Relaxed structures from a DFT study of the gas-phase oxidative addition Pt(CH3)2(cod) + CH4 → PtH(CH3)3(cod); cod: 1,5-cyclooctadiene

They can include metastable forms and fragments. Learned potentials proposed many of the starting structures.

A free molecule (11 C, 22 H and 1 Pt atoms, singlet), relaxed in ωB97X-D3(BJ):
34
pbc="F F F"
Pt -0.256 0.511 -0.689
C -0.262 2.54 -1.08
H -1.168 2.826 -1.632
H -0.26 3.085 -0.122
H 0.616 2.846 -1.666
C -1.414 0.268 -2.382
H -1.441 -0.797 -2.664
H -1.008 0.834 -3.231
H -2.443 0.606 -2.193
C -2.122 0.91 0.324
H -2.858 0.109 0.143
H -2.542 1.837 -0.097
H -2.047 1.053 1.414
C 1.648 0.732 0.549
H 2.016 1.723 0.267
C 0.587 0.675 1.435
H 0.179 1.627 1.782
C 0.239 -0.558 2.26
H 1.173 -1.078 2.52
H -0.186 -0.221 3.218
C -0.756 -1.533 1.599
H -0.609 -2.551 2.006
H -1.779 -1.241 1.87
C -0.687 -1.587 0.087
H -1.618 -1.857 -0.418
C 0.483 -1.663 -0.649
H 0.4 -1.972 -1.693
C 1.865 -1.767 -0.017
H 2.497 -2.388 -0.67
H 1.775 -2.324 0.927
C 2.574 -0.421 0.218
H 3.324 -0.527 1.024
H 3.128 -0.145 -0.691
H 0.956 0.449 -1.75
